Relaxed structures: Pnma Mg2SiO4(010) on P2/c ScNbO4(010)

1 cell of Mg2SiO4(010) on 2 of ScNbO4(010), with [001] along [100]; the film is strained by +2.3% and +0.0% in the plane and −0.5% along its normal. The learned potential PET-MAD placed the film on the substrate, for up to three pairs of terminations. DFT then relaxed up to 6 Å on each side of the interface, with the rest of the substrate held and the rest of the film rigid, and the same atoms of each slab alone.

The interface (28 Mg, 16 Nb, 120 O, 16 Sc and 14 Si atoms), relaxed in r2SCAN+rVV10:
194
Lattice="4.8177 0 0 0.2033 10.1758 0 0 0 57.6" pbc="T T F"
O 3.614 2.811 6.991
O 1.344 4.837 6.99
O 3.716 7.899 6.991
O 1.446 9.924 6.99
Sc 4.837 1.281 7.643
Sc 4.939 6.369 7.643
Nb 2.477 3.823 8.052
Nb 2.579 8.911 8.052
O 3.496 0.254 8.626
O 1.362 2.305 8.63
O 3.597 5.342 8.626
O 1.464 7.393 8.63
O 3.542 2.808 9.764
O 1.423 4.832 9.763
O 3.644 7.896 9.764
O 1.524 9.92 9.763
Nb 2.436 1.275 10.27
Nb 2.538 6.363 10.27
Sc 0.078 3.816 10.958
Sc 0.18 8.904 10.958
O 3.683 0.456 11.399
O 1.183 2.088 11.4
O 3.785 5.544 11.399
O 1.284 7.176 11.4
O 3.739 3.017 12.652
O 1.231 4.614 12.652
O 3.841 8.105 12.652
O 1.333 9.702 12.652
Sc 0.025 1.272 13.047
Sc 0.127 6.36 13.047
Nb 2.485 3.816 13.803
Nb 2.587 8.904 13.803
O 3.47 0.313 14.25
O 1.399 2.231 14.25
O 3.571 5.401 14.25
O 1.5 7.319 14.25
O 3.521 2.857 15.441
O 1.45 4.775 15.441
O 3.622 7.944 15.441
O 1.551 9.863 15.441
Nb 2.434 1.272 15.888
Nb 2.536 6.36 15.888
Sc 0.076 3.816 16.644
Sc 0.178 8.904 16.644
O 3.688 0.473 17.039
O 1.181 2.071 17.039
O 3.79 5.561 17.039
O 1.282 7.158 17.039
O 3.739 3.017 18.324
O 1.231 4.614 18.324
O 3.841 8.105 18.324
O 1.333 9.702 18.324
Sc 0.025 1.272 18.719
Sc 0.127 6.36 18.719
Nb 2.485 3.816 19.475
Nb 2.587 8.904 19.475
O 3.47 0.313 19.922
O 1.399 2.231 19.922
O 3.571 5.401 19.922
O 1.5 7.319 19.922
O 3.521 2.857 21.114
O 1.45 4.775 21.114
O 3.622 7.944 21.114
O 1.551 9.863 21.114
Nb 2.434 1.272 21.561
Nb 2.536 6.36 21.561
Sc 0.076 3.816 22.317
Sc 0.178 8.904 22.317
O 3.688 0.473 22.712
O 1.181 2.071 22.712
O 3.79 5.561 22.712
O 1.282 7.158 22.712
O 3.751 3.012 24.002
O 1.232 4.611 23.992
O 3.834 8.102 23.99
O 1.333 9.703 24.018
Sc 0.043 1.28 24.379
Sc 4.94 6.359 24.379
Nb 2.482 3.821 25.141
Nb 2.582 8.873 25.155
O 3.571 5.392 25.543
O 3.486 0.303 25.576
O 1.456 2.194 25.572
O 1.487 7.323 25.573
O 3.601 2.856 26.823
O 1.465 4.716 26.812
O 3.65 7.946 26.787
O 1.58 9.823 26.885
Nb 2.54 1.249 27.183
Nb 2.561 6.33 27.247
Sc 4.893 3.871 28.012
Sc 0.246 8.74 27.963
O 1.322 2.092 28.346
O 3.759 5.518 28.326
O 3.721 0.425 28.398
O 1.391 7.169 28.381
Mg 0.372 1.004 29.604
O 4.692 3.72 30.037
O 0.585 9.207 30.054
O 0.517 6.639 31.201
Si 1.145 8.135 31.222
O 4.51 1.469 31.334
Si 3.95 3.04 31.306
O 2.354 3.1 31.339
O 2.746 8.223 31.309
Mg 1.245 4.825 31.461
Mg 3.839 9.831 31.626
O 4.744 3.697 32.597
Mg 3.837 7.073 32.599
O 0.376 8.763 32.576
Mg 1.243 2.089 32.736
O 2.505 0.439 33.012
O 2.451 5.486 32.97
O 0.082 1.149 34.236
Si 1.729 6.237 34.245
O 4.922 6.225 34.218
O 2.473 7.71 34.238
Si 3.28 1.154 34.279
O 2.582 2.649 34.267
Mg 3.744 4.357 34.273
Mg 1.377 9.418 34.25
O 2.566 0.433 35.557
O 2.412 5.518 35.56
Mg 1.259 2.084 35.739
Mg 3.771 7.172 35.739
O 4.772 3.739 35.922
O 0.312 8.828 35.917
O 4.737 1.545 37.216
O 2.409 3.023 37.216
Si 4.033 3.044 37.216
Mg 1.349 4.894 37.216
O 0.29 6.64 37.216
Si 1.031 8.124 37.215
O 2.655 8.105 37.216
Mg 3.802 9.993 37.216
O 4.77 3.738 38.511
O 0.315 8.828 38.515
Mg 1.26 2.086 38.693
Mg 3.772 7.174 38.693
O 2.569 0.433 38.875
O 2.41 5.519 38.871
O 0.111 1.149 40.171
Si 3.305 1.127 40.171
O 2.601 2.626 40.17
Mg 3.742 4.352 40.171
Si 1.693 6.222 40.171
O 4.888 6.239 40.171
O 2.434 7.706 40.17
Mg 1.374 9.453 40.171
O 2.566 0.433 41.466
O 2.412 5.518 41.469
Mg 1.259 2.084 41.648
Mg 3.771 7.172 41.648
O 4.772 3.739 41.831
O 0.312 8.828 41.826
O 4.737 1.545 43.125
O 2.409 3.023 43.125
Si 4.033 3.044 43.125
Mg 1.349 4.894 43.125
O 0.29 6.64 43.125
Si 1.031 8.124 43.124
O 2.655 8.105 43.124
Mg 3.802 9.993 43.125
O 4.77 3.738 44.42
O 0.315 8.828 44.424
Mg 1.26 2.086 44.602
Mg 3.772 7.174 44.602
O 2.569 0.433 44.784
O 2.41 5.519 44.779
O 0.075 1.182 46.057
Si 3.273 1.153 46.068
O 2.582 2.658 46.1
Mg 3.755 4.358 46.124
Si 1.731 6.24 46.091
O 4.925 6.184 46.137
O 2.477 7.702 46.081
Mg 1.384 9.41 46.087
O 2.469 0.417 47.299
O 2.455 5.486 47.367
Mg 1.203 2.105 47.584
O 0.383 8.687 47.705
Mg 3.872 7.055 47.765
O 4.683 3.799 48.008
Mg 3.869 9.788 48.643
O 4.485 1.39 48.76
Mg 1.313 4.881 48.882
O 2.768 8.209 49.003
O 2.296 3.027 49.091
Si 1.167 8.209 49.129
Si 3.912 2.897 49.185
O 0.563 6.685 49.247
O 0.675 9.417 50.156
Mg 0.568 1.179 50.473
O 4.57 2.973 50.654

The strained slab of Pnma Mg2SiO4(010) alone (28 Mg, 56 O and 14 Si atoms), relaxed in r2SCAN+rVV10:
98
Lattice="4.8177 0 0 0.2033 10.1758 0 0 0 34.56" pbc="T T F"
O 4.596 2.964 6.792
Mg 0.651 1.193 7.001
O 0.728 9.425 7.3
O 0.6 6.68 8.19
Si 3.936 2.886 8.262
O 2.315 2.992 8.342
Si 1.205 8.204 8.321
O 2.809 8.195 8.447
Mg 1.334 4.872 8.565
O 4.516 1.386 8.694
Mg 3.907 9.775 8.799
O 4.703 3.794 9.436
Mg 3.907 7.048 9.686
O 0.418 8.677 9.742
Mg 1.229 2.098 9.874
O 2.503 0.408 10.143
O 2.483 5.471 10.077
O 2.609 2.651 11.342
Mg 3.784 4.349 11.34
O 0.142 6.179 11.306
Si 3.301 1.145 11.38
O 0.103 1.176 11.386
Si 1.767 6.23 11.357
O 2.514 7.693 11.357
Mg 1.418 9.402 11.37
O 2.599 0.427 12.665
O 2.445 5.511 12.669
Mg 1.292 2.078 12.848
Mg 3.804 7.166 12.848
O 4.804 3.732 13.031
O 0.344 8.822 13.026
O 4.769 1.539 14.325
O 2.442 3.017 14.324
Si 4.066 3.038 14.325
Mg 1.381 4.888 14.324
O 0.323 6.633 14.325
Si 1.064 8.118 14.324
O 2.687 8.099 14.324
Mg 3.834 9.986 14.324
O 4.803 3.732 15.62
O 0.347 8.821 15.624
Mg 1.292 2.079 15.802
Mg 3.804 7.168 15.802
O 2.601 0.426 15.984
O 2.443 5.512 15.979
O 0.143 1.142 17.28
Si 3.337 1.12 17.28
O 2.633 2.62 17.279
Mg 3.774 4.346 17.28
Si 1.726 6.215 17.28
O 4.92 6.233 17.28
O 2.467 7.7 17.279
Mg 1.407 9.447 17.279
O 2.599 0.427 18.574
O 2.445 5.511 18.578
Mg 1.292 2.078 18.757
Mg 3.804 7.166 18.756
O 4.804 3.732 18.94
O 0.344 8.822 18.934
O 4.769 1.539 20.234
O 2.442 3.017 20.233
Si 4.066 3.038 20.233
Mg 1.381 4.888 20.233
O 0.323 6.633 20.234
Si 1.064 8.118 20.233
O 2.687 8.099 20.233
Mg 3.834 9.986 20.233
O 4.803 3.732 21.529
O 0.347 8.821 21.533
Mg 1.292 2.079 21.711
Mg 3.804 7.168 21.711
O 2.601 0.426 21.893
O 2.443 5.512 21.888
Si 3.306 1.146 23.177
O 0.107 1.176 23.166
O 2.614 2.652 23.209
Mg 3.787 4.351 23.232
O 0.14 6.178 23.246
Si 1.763 6.234 23.2
O 2.509 7.696 23.19
Mg 1.416 9.404 23.196
O 2.501 0.411 24.408
O 2.487 5.48 24.475
Mg 1.236 2.099 24.692
O 0.415 8.68 24.814
Mg 3.905 7.048 24.874
O 4.716 3.793 25.117
Mg 3.901 9.782 25.752
O 4.518 1.384 25.868
Mg 1.346 4.875 25.991
O 2.801 8.203 26.112
O 2.328 3.021 26.2
Si 1.199 8.202 26.237
Si 3.944 2.891 26.293
O 0.595 6.678 26.356
O 0.708 9.41 27.264
Mg 0.6 1.172 27.582
O 4.603 2.967 27.762
